Relaxed structures from a DFT study of Mo(NMe2)4 adsorbed on β-Si3N4(0001) with 6.0 F and 6.0 NH per nm²

They can include metastable forms and reference structures, such as a clean host or a free molecule. Learned potentials proposed many of the starting structures, and made any amorphous part.

A slab (C8F9H51MoN64Si45), relaxed in r2SCAN+rVV10 with the first 60 atoms held:
178
Lattice="13.1581 0 0 -6.5791 11.3953 0 0 0 32" pbc="T T F"
H 10.907 0.976 5
H 6.859 1.361 5
H 1.971 1.461 5
H 4.328 4.775 5
H 0.28 5.159 5
H 8.55 5.26 5
H -2.251 8.573 5
H 6.859 8.957 5
H 1.971 9.058 5
H 4.546 1.866 5.36
H -0.657 2.727 5.36
H 9.268 3.005 5.359
H -2.033 5.664 5.36
H 5.922 6.525 5.36
H 2.689 6.803 5.359
H 4.546 9.463 5.36
H -0.657 10.323 5.36
H -3.89 10.602 5.359
N 8.772 0 6.197
Si 10.487 0.212 6.197
Si 7.731 1.379 6.197
Si 1.52 2.207 6.197
N -0.203 2.392 6.197
N 4.609 2.426 6.197
N 8.752 2.779 6.197
N 2.193 3.798 6.197
Si 3.908 4.011 6.197
Si 1.152 5.177 6.197
Si 8.099 6.006 6.197
N -1.97 6.225 6.197
N 6.376 6.191 6.197
N 2.173 6.577 6.197
N -4.386 7.597 6.197
Si -2.672 7.809 6.197
Si 7.731 8.975 6.197
Si 1.52 9.804 6.197
N -0.203 9.989 6.197
N 4.609 10.023 6.197
N -4.406 10.375 6.197
N 4.386 0 7.649
N 10.985 1.02 7.649
N 1.97 1.372 7.649
N 6.782 1.406 7.649
Si 5.059 1.591 7.649
Si -1.152 2.42 7.649
Si 9.251 3.586 7.649
N -2.193 3.799 7.649
N 4.406 4.818 7.649
N 0.203 5.205 7.649
N 8.549 5.171 7.649
Si -1.52 5.389 7.649
Si 5.427 6.218 7.649
Si 2.672 7.384 7.649
N 4.386 7.597 7.649
N -2.173 8.617 7.649
N 1.97 8.969 7.649
N 6.782 9.003 7.649
Si 5.059 9.188 7.649
Si -1.152 10.017 7.649
Si -3.908 11.183 7.649
N 8.772 0 9.104
Si 10.488 0.203 9.092
Si 7.739 1.386 9.092
Si 1.51 2.211 9.092
N -0.218 2.388 9.104
N 4.622 2.416 9.104
N 8.755 2.795 9.105
N 2.194 3.799 9.104
Si 3.91 4.001 9.093
Si 1.16 5.184 9.091
Si 8.088 6.009 9.093
N -1.958 6.215 9.105
N 6.359 6.185 9.105
N 2.176 6.593 9.105
N -4.387 7.596 9.104
Si -2.67 7.799 9.092
Si 7.738 8.982 9.092
Si 1.51 9.807 9.092
N -0.218 9.983 9.103
N 4.621 10.013 9.104
N -4.404 10.39 9.103
N 10.947 1.033 10.534
N 1.997 1.398 10.534
N 6.794 1.371 10.537
N 4.372 4.826 10.538
N 0.213 5.168 10.533
N 8.571 5.198 10.539
N -2.21 8.626 10.534
N 1.995 8.995 10.536
N 6.792 8.967 10.536
Si 5.078 1.587 10.57
Si -1.162 2.408 10.57
Si 9.243 3.603 10.572
Si -1.502 5.39 10.572
Si 5.416 6.206 10.573
Si 2.661 7.399 10.575
Si 5.075 9.186 10.57
Si -1.162 10.002 10.568
Si -3.913 11.198 10.568
N 4.387 -0.001 10.67
N -2.193 3.801 10.677
N 4.383 7.597 10.677
N -0.139 2.349 11.943
N 4.615 2.496 11.945
N 8.685 2.746 11.947
N 6.435 6.156 11.95
N -1.961 6.306 11.948
N -0.141 9.949 11.943
N 4.618 10.104 11.942
N -4.469 10.342 11.942
Si 10.466 0.234 11.98
Si 7.727 1.351 11.982
Si 1.548 2.214 11.98
Si 3.889 4.024 11.981
Si 1.147 5.14 11.976
Si 8.122 6.018 11.984
N 2.099 6.54 11.951
Si -2.696 7.831 11.98
Si 7.727 8.95 11.98
Si 1.546 9.818 11.978
N 8.774 0.002 12.134
N 2.197 3.794 12.132
N -4.388 7.598 12.134
H 4.644 1.974 12.812
H -0.602 2.6 12.808
H 9.128 3.028 12.813
H -1.936 5.782 12.814
H 5.97 6.419 12.811
H 2.558 6.809 12.815
H 4.661 9.587 12.813
H -0.608 10.186 12.81
H -4.027 10.624 12.808
F 10.924 1.083 13.25
F 0.169 5.078 13.235
F 2.045 8.999 13.249
F 6.769 1.326 13.257
F 2.046 1.396 13.255
F 4.35 4.859 13.258
F 8.624 5.2 13.257
F -2.246 8.685 13.25
F 6.774 8.937 13.257
H 4.123 7.807 13.986
H 0.155 7.629 14.185
H 3.837 10.215 14.712
H 0.144 10.02 14.895
C 4.336 7.542 15.038
H 5.43 7.485 15.134
H 3.925 6.549 15.226
C 0.066 7.341 15.241
H 0.595 6.399 15.389
H -1.003 7.166 15.44
H 5.317 9.921 15.645
C 4.221 9.857 15.679
C -0.027 9.647 15.917
N 3.779 8.504 15.969
N 0.6 8.356 16.134
H -1.114 9.585 16.063
H 3.86 10.543 16.447
H 0.375 10.384 16.614
Mo 2.255 8.116 17.112
H 3.696 4.639 17.561
H 1.19 4.523 17.713
H 4.464 6.229 17.719
N 2.368 6.274 17.706
H 0.299 6.038 17.946
C 3.62 5.621 18.049
C 1.226 5.514 18.186
N 2.296 9.308 18.642
H 4.388 9.421 18.709
H 0.221 9.281 18.937
H 3.715 5.455 19.132
H 1.263 5.355 19.274
C 3.524 9.681 19.323
C 1.127 9.602 19.453
H 3.555 10.763 19.513
H 1.046 10.681 19.646
H 3.625 9.178 20.296
H 1.166 9.099 20.431

A slab (C8F9H51MoN64Si45), relaxed in r2SCAN+rVV10 with the first 60 atoms held:
178
Lattice="13.1581 0 0 -6.5791 11.3953 0 0 0 32" pbc="T T F"
H 10.907 0.976 5
H 6.859 1.361 5
H 1.971 1.461 5
H 4.328 4.775 5
H 0.28 5.159 5
H 8.55 5.26 5
H -2.251 8.573 5
H 6.859 8.957 5
H 1.971 9.058 5
H 4.546 1.866 5.36
H -0.657 2.727 5.36
H 9.268 3.005 5.359
H -2.033 5.664 5.36
H 5.922 6.525 5.36
H 2.689 6.803 5.359
H 4.546 9.463 5.36
H -0.657 10.323 5.36
H -3.89 10.602 5.359
N 8.772 0 6.197
Si 10.487 0.212 6.197
Si 7.731 1.379 6.197
Si 1.52 2.207 6.197
N -0.203 2.392 6.197
N 4.609 2.426 6.197
N 8.752 2.779 6.197
N 2.193 3.798 6.197
Si 3.908 4.011 6.197
Si 1.152 5.177 6.197
Si 8.099 6.006 6.197
N -1.97 6.225 6.197
N 6.376 6.191 6.197
N 2.173 6.577 6.197
N -4.386 7.597 6.197
Si -2.672 7.809 6.197
Si 7.731 8.975 6.197
Si 1.52 9.804 6.197
N -0.203 9.989 6.197
N 4.609 10.023 6.197
N -4.406 10.375 6.197
N 4.386 0 7.649
N 10.985 1.02 7.649
N 1.97 1.372 7.649
N 6.782 1.406 7.649
Si 5.059 1.591 7.649
Si -1.152 2.42 7.649
Si 9.251 3.586 7.649
N -2.193 3.799 7.649
N 4.406 4.818 7.649
N 0.203 5.205 7.649
N 8.549 5.171 7.649
Si -1.52 5.389 7.649
Si 5.427 6.218 7.649
Si 2.672 7.384 7.649
N 4.386 7.597 7.649
N -2.173 8.617 7.649
N 1.97 8.969 7.649
N 6.782 9.003 7.649
Si 5.059 9.188 7.649
Si -1.152 10.017 7.649
Si -3.908 11.183 7.649
N 8.772 0 9.104
Si 10.488 0.202 9.093
Si 7.738 1.385 9.092
Si 1.509 2.211 9.091
N -0.219 2.387 9.104
N 4.621 2.416 9.103
N 8.755 2.794 9.104
N 2.193 3.798 9.104
Si 3.909 4 9.093
Si 1.16 5.184 9.092
Si 8.089 6.01 9.092
N -1.958 6.214 9.104
N 6.361 6.185 9.104
N 2.177 6.593 9.105
N -4.386 7.597 9.104
Si -2.669 7.799 9.093
Si 7.739 8.982 9.091
Si 1.509 9.808 9.093
N -0.219 9.984 9.105
N 4.621 10.013 9.105
N -4.403 10.391 9.104
N 10.949 1.029 10.537
N 1.993 1.397 10.533
N 6.792 1.372 10.536
N 4.371 4.827 10.537
N 0.214 5.17 10.536
N 8.575 5.197 10.536
N -2.208 8.624 10.538
N 1.993 8.995 10.538
N 6.793 8.969 10.534
Si 5.075 1.589 10.569
Si -1.163 2.406 10.571
Si 9.244 3.601 10.57
Si -1.503 5.387 10.57
Si 5.417 6.204 10.571
Si 2.665 7.401 10.572
Si 5.077 9.187 10.571
Si -1.162 10.003 10.573
Si -3.916 11.197 10.573
N 4.384 0 10.675
N -2.193 3.798 10.673
N 4.387 7.597 10.674
N -0.141 2.352 11.946
N 4.607 2.499 11.942
N 8.687 2.744 11.944
N 6.439 6.149 11.945
N -1.966 6.297 11.946
N 2.108 6.543 11.946
N -0.142 9.953 11.949
N 4.614 10.099 11.946
N -4.472 10.339 11.949
Si 10.464 0.231 11.982
Si 7.726 1.351 11.981
Si 1.545 2.219 11.975
Si 3.884 4.029 11.981
Si 1.147 5.151 11.981
Si 8.126 6.015 11.981
Si -2.692 7.825 11.982
Si 7.727 8.943 11.978
Si 1.544 9.815 11.983
N 8.772 0 12.133
N 2.191 3.8 12.132
N -4.384 7.595 12.134
H 4.595 1.958 12.799
H -0.604 2.591 12.815
H 9.125 3.029 12.812
H -1.938 5.774 12.812
H 5.974 6.393 12.811
H 2.548 6.827 12.813
H 4.642 9.576 12.813
H -0.606 10.213 12.812
H -3.999 10.598 12.808
F 2.056 1.399 13.241
F 6.754 8.902 13.241
F 10.923 1.074 13.256
F 6.771 1.327 13.256
F 4.341 4.872 13.255
F 0.187 5.13 13.254
F 8.626 5.196 13.255
F -2.233 8.664 13.258
F 2.046 8.997 13.256
H 4.261 0.121 14.081
H 4.871 2.531 14.773
H -5.502 11.243 14.851
H 1.938 3.164 15.077
C -2.385 11.303 15.164
H -3.114 10.502 15.303
H 5.989 11.391 15.436
H -1.395 10.929 15.471
H 0.333 3.687 15.642
H 6.851 9.855 15.607
C -6.185 10.945 15.647
C 4.777 2.153 15.801
N 3.793 1.087 15.898
C 1.407 3.671 15.885
H 1.746 4.717 15.907
H 5.779 1.823 16.11
H 4.478 2.997 16.428
N -5.663 11.356 16.937
Mo 2.376 1.202 17.224
N 1.673 3.01 17.152
H 12.163 0.084 17.863
C 6.571 11.016 18.009
H -0.109 3.7 18.079
H 6.416 9.929 18.061
C 0.977 3.657 18.249
H 1.326 4.691 18.38
H -3.771 10.093 18.733
N 3.118 0.759 18.96
H -6.189 11.348 18.97
H 1.159 3.117 19.179
H 3.69 2.719 19.426
H -2.159 10.518 19.35
C -3.227 10.782 19.38
H 4.934 1.498 19.778
C 3.852 1.701 19.785
H -3.572 10.625 20.412
H 3.519 1.651 20.831

A slab (C8F9H51MoN64Si45), relaxed in r2SCAN+rVV10 with the first 60 atoms held:
178
Lattice="13.1581 0 0 -6.5791 11.3953 0 0 0 32" pbc="T T F"
H 10.907 0.976 5
H 6.859 1.361 5
H 1.971 1.461 5
H 4.328 4.775 5
H 0.28 5.159 5
H 8.55 5.26 5
H -2.251 8.573 5
H 6.859 8.957 5
H 1.971 9.058 5
H 4.546 1.866 5.36
H -0.657 2.727 5.36
H 9.268 3.005 5.359
H -2.033 5.664 5.36
H 5.922 6.525 5.36
H 2.689 6.803 5.359
H 4.546 9.463 5.36
H -0.657 10.323 5.36
H -3.89 10.602 5.359
N 8.772 0 6.197
Si 10.487 0.212 6.197
Si 7.731 1.379 6.197
Si 1.52 2.207 6.197
N -0.203 2.392 6.197
N 4.609 2.426 6.197
N 8.752 2.779 6.197
N 2.193 3.798 6.197
Si 3.908 4.011 6.197
Si 1.152 5.177 6.197
Si 8.099 6.006 6.197
N -1.97 6.225 6.197
N 6.376 6.191 6.197
N 2.173 6.577 6.197
N -4.386 7.597 6.197
Si -2.672 7.809 6.197
Si 7.731 8.975 6.197
Si 1.52 9.804 6.197
N -0.203 9.989 6.197
N 4.609 10.023 6.197
N -4.406 10.375 6.197
N 4.386 0 7.649
N 10.985 1.02 7.649
N 1.97 1.372 7.649
N 6.782 1.406 7.649
Si 5.059 1.591 7.649
Si -1.152 2.42 7.649
Si 9.251 3.586 7.649
N -2.193 3.799 7.649
N 4.406 4.818 7.649
N 0.203 5.205 7.649
N 8.549 5.171 7.649
Si -1.52 5.389 7.649
Si 5.427 6.218 7.649
Si 2.672 7.384 7.649
N 4.386 7.597 7.649
N -2.173 8.617 7.649
N 1.97 8.969 7.649
N 6.782 9.003 7.649
Si 5.059 9.188 7.649
Si -1.152 10.017 7.649
Si -3.908 11.183 7.649
N 8.772 0 9.104
Si 10.488 0.202 9.092
Si 7.738 1.386 9.092
Si 1.51 2.211 9.091
N -0.218 2.387 9.104
N 4.621 2.415 9.106
N 8.755 2.794 9.104
N 2.193 3.798 9.104
Si 3.91 3.999 9.093
Si 1.16 5.184 9.092
Si 8.089 6.01 9.093
N -1.958 6.215 9.104
N 6.36 6.185 9.105
N 2.177 6.592 9.104
N -4.386 7.597 9.104
Si -2.67 7.799 9.092
Si 7.739 8.982 9.093
Si 1.51 9.808 9.092
N -0.218 9.984 9.105
N 4.621 10.013 9.104
N -4.403 10.391 9.104
N 10.949 1.029 10.536
N 1.994 1.398 10.534
N 6.792 1.372 10.535
N 4.372 4.824 10.537
N 0.214 5.17 10.536
N 8.574 5.197 10.537
N -2.209 8.625 10.536
N 1.997 8.996 10.535
N 6.793 8.968 10.536
Si 5.075 1.588 10.575
Si -1.163 2.407 10.569
Si 9.245 3.603 10.569
Si -1.502 5.388 10.57
Si 5.417 6.203 10.572
Si 2.665 7.401 10.571
Si 5.077 9.185 10.571
Si -1.162 10.002 10.572
Si -3.915 11.198 10.571
N 4.386 -0.001 10.675
N -2.193 3.799 10.67
N 4.387 7.596 10.674
N -0.143 2.356 11.943
N 8.691 2.744 11.943
N 6.439 6.15 11.946
N -1.968 6.297 11.945
N 2.107 6.543 11.945
N -0.14 9.945 11.945
N 4.613 10.098 11.945
N -4.471 10.338 11.944
Si 10.464 0.231 11.981
Si 7.729 1.352 11.978
Si 1.543 2.219 11.977
N 4.609 2.497 11.952
Si 3.885 4.027 11.982
Si 1.147 5.15 11.982
Si 8.126 6.015 11.983
Si -2.693 7.826 11.981
Si 7.726 8.946 11.982
Si 1.547 9.814 11.981
N 8.772 0 12.135
N 2.192 3.799 12.134
N -4.385 7.596 12.138
H 4.619 1.97 12.819
H -0.608 2.591 12.811
H 9.127 3.029 12.81
H -1.941 5.773 12.811
H 5.974 6.396 12.812
H 2.549 6.826 12.811
H 4.637 9.574 12.811
H -0.609 10.157 12.818
H -4.014 10.604 12.809
F 6.769 1.344 13.248
F 2.036 1.396 13.248
F 2.055 8.992 13.25
F 10.925 1.071 13.256
F 4.342 4.878 13.252
F 0.19 5.127 13.257
F 8.624 5.195 13.256
F -2.226 8.664 13.254
F 6.76 8.918 13.251
H -3.745 11.114 14.813
H -0.442 11.052 14.829
H 3.205 3.092 15.017
H 5.694 3.091 14.978
H -0.228 9.296 15.096
H -4.062 9.373 15.065
H -5.315 10.575 15.427
C -0.015 10.299 15.496
C -4.232 10.384 15.465
H 1.078 10.428 15.485
C 3.264 2.618 16.006
C 5.664 2.619 15.97
N 4.466 1.806 16.13
H 2.376 1.994 16.13
H 6.555 1.996 16.071
H 5.713 3.428 16.715
H 3.233 3.426 16.753
N -3.714 10.534 16.813
N -0.552 10.482 16.832
Mo 4.461 0.174 17.195
H -4.093 8.517 17.367
H -0.266 8.455 17.405
C -4.279 9.545 17.714
C -0.045 9.476 17.75
H -5.369 9.667 17.796
H 1.047 9.554 17.853
H -0.489 9.611 18.738
H -3.85 9.657 18.711
N 4.472 0.684 19.062
H 2.387 0.82 19.224
H 6.562 0.786 19.191
C 5.682 1.049 19.781
C 3.28 1.068 19.8
H 3.263 2.145 20.022
H 5.72 2.125 20.003
H 5.743 0.517 20.741
H 3.225 0.538 20.762

A slab (C8F9H51MoN64Si45), relaxed in r2SCAN+rVV10 with the first 60 atoms held:
178
Lattice="13.1581 0 0 -6.5791 11.3953 0 0 0 32" pbc="T T F"
H 10.907 0.976 5
H 6.859 1.361 5
H 1.971 1.461 5
H 4.328 4.775 5
H 0.28 5.159 5
H 8.55 5.26 5
H -2.251 8.573 5
H 6.859 8.957 5
H 1.971 9.058 5
H 4.546 1.866 5.36
H -0.657 2.727 5.36
H 9.268 3.005 5.359
H -2.033 5.664 5.36
H 5.922 6.525 5.36
H 2.689 6.803 5.359
H 4.546 9.463 5.36
H -0.657 10.323 5.36
H -3.89 10.602 5.359
N 8.772 0 6.197
Si 10.487 0.212 6.197
Si 7.731 1.379 6.197
Si 1.52 2.207 6.197
N -0.203 2.392 6.197
N 4.609 2.426 6.197
N 8.752 2.779 6.197
N 2.193 3.798 6.197
Si 3.908 4.011 6.197
Si 1.152 5.177 6.197
Si 8.099 6.006 6.197
N -1.97 6.225 6.197
N 6.376 6.191 6.197
N 2.173 6.577 6.197
N -4.386 7.597 6.197
Si -2.672 7.809 6.197
Si 7.731 8.975 6.197
Si 1.52 9.804 6.197
N -0.203 9.989 6.197
N 4.609 10.023 6.197
N -4.406 10.375 6.197
N 4.386 0 7.649
N 10.985 1.02 7.649
N 1.97 1.372 7.649
N 6.782 1.406 7.649
Si 5.059 1.591 7.649
Si -1.152 2.42 7.649
Si 9.251 3.586 7.649
N -2.193 3.799 7.649
N 4.406 4.818 7.649
N 0.203 5.205 7.649
N 8.549 5.171 7.649
Si -1.52 5.389 7.649
Si 5.427 6.218 7.649
Si 2.672 7.384 7.649
N 4.386 7.597 7.649
N -2.173 8.617 7.649
N 1.97 8.969 7.649
N 6.782 9.003 7.649
Si 5.059 9.188 7.649
Si -1.152 10.017 7.649
Si -3.908 11.183 7.649
N 8.772 0 9.104
Si 10.488 0.202 9.092
Si 7.739 1.385 9.092
Si 1.509 2.211 9.091
N -0.219 2.387 9.104
N 4.621 2.416 9.105
N 8.755 2.794 9.104
N 2.192 3.798 9.104
Si 3.909 4 9.092
Si 1.159 5.184 9.093
Si 8.089 6.01 9.092
N -1.957 6.215 9.104
N 6.361 6.185 9.104
N 2.176 6.593 9.104
N -4.386 7.597 9.104
Si -2.669 7.8 9.092
Si 7.739 8.983 9.093
Si 1.51 9.807 9.093
N -0.218 9.984 9.104
N 4.622 10.012 9.105
N -4.403 10.392 9.105
N 10.949 1.028 10.536
N 1.995 1.399 10.534
N 6.793 1.372 10.535
N 4.368 4.827 10.534
N 0.213 5.169 10.537
N 8.575 5.197 10.534
N -2.208 8.626 10.536
N 1.996 8.995 10.537
N 6.794 8.969 10.537
Si 5.077 1.591 10.574
Si -1.164 2.407 10.569
Si 9.243 3.602 10.57
Si -1.503 5.387 10.57
Si 5.417 6.203 10.572
Si 2.665 7.399 10.571
Si 5.078 9.185 10.572
Si -1.161 10.004 10.571
Si -3.913 11.199 10.572
N 4.387 0.002 10.675
N 10.964 3.799 10.671
N 4.387 7.596 10.675
N -0.144 2.357 11.943
N 4.617 2.506 11.949
N 8.686 2.744 11.945
N 6.441 6.148 11.946
N -1.966 6.298 11.944
N 2.107 6.542 11.946
N -0.14 9.949 11.945
N 4.615 10.097 11.946
N -4.466 10.34 11.946
Si 10.466 0.23 11.981
Si 7.728 1.349 11.979
Si 1.542 2.217 11.977
Si 3.883 4.03 11.98
Si 1.146 5.148 11.983
Si 8.129 6.017 11.979
Si -2.692 7.827 11.981
Si 7.729 8.949 11.982
Si 1.546 9.814 11.982
N 8.774 -0.001 12.133
N 2.192 3.797 12.137
N -4.384 7.598 12.133
H 4.653 1.987 12.819
H -0.609 2.587 12.812
H 9.127 3.028 12.811
H -1.944 5.774 12.81
H 5.976 6.389 12.812
H 2.551 6.822 12.812
H 4.64 9.574 12.813
H -0.607 10.199 12.81
H -4.016 10.618 12.811
F 6.766 1.32 13.249
F 2.029 1.384 13.242
F 4.341 4.899 13.235
F 8.639 5.199 13.249
F 10.924 1.073 13.255
F 0.19 5.126 13.259
F -2.23 8.663 13.257
F 6.771 8.924 13.256
F 2.047 8.995 13.256
H 3.921 0.839 14.559
H -1.281 11.097 14.617
H 5.925 3.829 14.719
H 7.571 3.192 14.904
C 4.384 0.035 15.134
H 1.394 3.123 15.138
H -2.889 10.576 15.145
H 2.721 5.167 15.235
C 6.778 3.773 15.397
H 7.168 4.791 15.543
H 1.916 1.703 16.06
C 1.879 2.793 16.067
N 3.224 3.343 16.165
C 3.184 4.797 16.16
H 4.196 5.202 16.217
N 4.663 0.494 16.48
N 6.384 3.184 16.663
H -0.349 10.49 16.803
H 1.24 3.121 16.901
Mo 4.666 2.362 17.028
H 2.596 5.195 17.001
H 8.304 2.371 17.067
C -1.283 10.843 17.266
H -1.946 9.971 17.366
C 7.534 3.002 17.534
H 8.005 3.968 17.77
H -1.054 11.212 18.267
H 7.229 2.536 18.473
N 4.351 2.435 18.937
H 3.146 0.72 18.975
H 5.372 4.245 19.211
C 3.436 1.543 19.63
C 4.718 3.571 19.766
H 2.525 2.064 19.96
H 3.837 4.137 20.1
H 3.908 1.117 20.527
H 5.253 3.24 20.668
